Relaxed surfaces of AgIn3Sb2Te2 (P-4m2)

Miller indices refer to the conventional cell with roughly a = 4.7 Å, c = 13.0 Å. A slab's termination, or an adsorbate's site, needn't be the most stable one. Unless it was free, the lattice is the bulk crystal's, which may come from another functional.

A (114) slab (4 Ag, 12 In, 8 Sb and 8 Te atoms), relaxed in r2SCAN+rVV10 with the first 16 atoms held:
32
Lattice="6.475 0 0 0 18.3536 0 0 0 21.3736" pbc="T T F"
In 0 0.005 9.525
Sb 1.619 2.303 9.529
In 0 4.608 9.54
Ag 0 13.785 9.54
Te 1.619 16.033 9.494
Sb 1.619 6.913 9.55
In 0 9.211 9.554
Te 1.619 11.536 9.585
Sb 4.856 0.019 11.824
In 3.238 2.324 11.834
Sb 4.856 4.628 11.844
In 3.238 6.927 11.849
Ag 3.238 11.501 11.834
Te 4.856 13.749 11.788
In 3.238 16.074 11.819
Te 4.856 9.252 11.879
Sb 5.216 4.671 6.96
Sb 5.188 9.23 7.009
Te 5.062 0.05 7.101
Te 5.035 13.784 7.106
In 3.798 2.442 7.789
In 3.796 6.95 7.792
In 3.805 11.496 7.878
Ag 3.845 16.063 7.919
Ag 0.608 9.223 13.455
In 0.568 13.789 13.496
In 0.561 4.49 13.585
In 0.558 18.336 13.582
Te 1.824 6.882 14.272
Te 1.797 11.502 14.267
Sb 1.979 2.261 14.413
Sb 1.95 16.056 14.365

A (114) slab with H added as an adsorbate (4 Ag, 1 H, 12 In, 8 Sb and 8 Te atoms), relaxed in r2SCAN+rVV10 with the first 16 atoms held:
33
Lattice="6.475 0 0 0 18.3536 0 0 0 21.3736" pbc="T T F"
Sb 5.216 4.671 5.71
Sb 5.188 9.23 5.759
Te 5.062 0.05 5.851
Te 5.035 13.784 5.856
In 3.798 2.442 6.539
In 3.796 6.95 6.542
In 3.805 11.496 6.628
Ag 3.845 16.063 6.669
Te 1.619 16.033 8.244
In 0 0.005 8.275
Sb 1.619 2.303 8.279
In 0 4.608 8.29
Sb 1.619 6.913 8.3
In 0 9.211 8.304
Te 1.619 11.536 8.335
Ag 0 13.785 8.29
Te 4.657 13.699 10.421
Sb 4.814 0.091 10.543
Sb 4.975 4.606 10.636
In 3.279 6.863 10.618
Te 4.811 9.305 10.601
In 3.146 2.433 10.7
In 3.163 16.134 10.653
Ag 2.95 11.447 10.813
Ag 0.561 9.152 12.179
In 0.34 13.871 12.152
In 0.499 0.108 12.336
In 0.148 4.591 12.969
Te 1.852 6.91 12.994
Te 1.455 11.558 13.088
Sb 1.776 16.069 13.117
Sb 1.9 2.358 13.212
H 5.563 4.826 14.323

A (114) slab with H added as an adsorbate (4 Ag, 1 H, 12 In, 8 Sb and 8 Te atoms), relaxed in r2SCAN+rVV10 with the first 16 atoms held:
33
Lattice="6.475 0 0 0 18.3536 0 0 0 21.3736" pbc="T T F"
Sb 5.216 4.671 5.71
Sb 5.188 9.23 5.759
Te 5.062 0.05 5.851
Te 5.035 13.784 5.856
In 3.798 2.442 6.539
In 3.796 6.95 6.542
In 3.805 11.496 6.628
Ag 3.845 16.063 6.669
Te 1.619 16.033 8.244
In 0 0.005 8.275
Sb 1.619 2.303 8.279
In 0 4.608 8.29
Sb 1.619 6.913 8.3
In 0 9.211 8.304
Te 1.619 11.536 8.335
Ag 0 13.785 8.29
Te 4.653 13.607 10.446
In 3.297 16.132 10.541
Sb 4.939 0.065 10.64
Sb 4.878 4.572 10.613
In 3.349 6.963 10.571
Te 4.857 9.349 10.632
In 3.132 2.242 10.692
Ag 2.813 11.357 10.85
Ag 0.618 9.272 12.201
In 0.328 13.596 12.162
In 0.614 4.577 12.34
Sb 1.397 16.152 12.671
Te 1.901 6.972 12.984
In 6.436 0.344 13.092
Sb 2.005 2.373 13.292
Te 1.62 11.535 13.318
H 2.414 15.76 13.982

A (114) slab (4 Ag, 12 In, 8 Sb and 8 Te atoms), relaxed in r2SCAN+rVV10 with the first 16 atoms held:
32
Lattice="6.475 0 0 0 18.3536 0 0 0 21.3736" pbc="T T F"
Sb 5.216 4.671 5.71
Sb 5.188 9.23 5.759
Te 5.062 0.05 5.851
Te 5.035 13.784 5.856
In 3.798 2.442 6.539
In 3.796 6.95 6.542
In 3.805 11.496 6.628
Ag 3.845 16.063 6.669
Te 1.619 16.033 8.244
In 0 0.005 8.275
Sb 1.619 2.303 8.279
In 0 4.608 8.29
Sb 1.619 6.913 8.3
In 0 9.211 8.304
Te 1.619 11.536 8.335
Ag 0 13.785 8.29
Sb 4.82 0.01 10.549
Te 4.688 13.651 10.462
Sb 4.854 4.636 10.591
In 3.3 7.019 10.587
Te 4.861 9.355 10.639
In 3.189 2.32 10.681
In 3.162 16.043 10.653
Ag 2.867 11.412 10.84
Ag 0.613 9.273 12.231
In 0.363 13.799 12.211
In 0.492 0.004 12.337
In 0.563 4.541 12.325
Te 1.849 6.929 12.998
Sb 1.8 16.027 13.139
Sb 1.903 2.277 13.226
Te 1.577 11.587 13.247
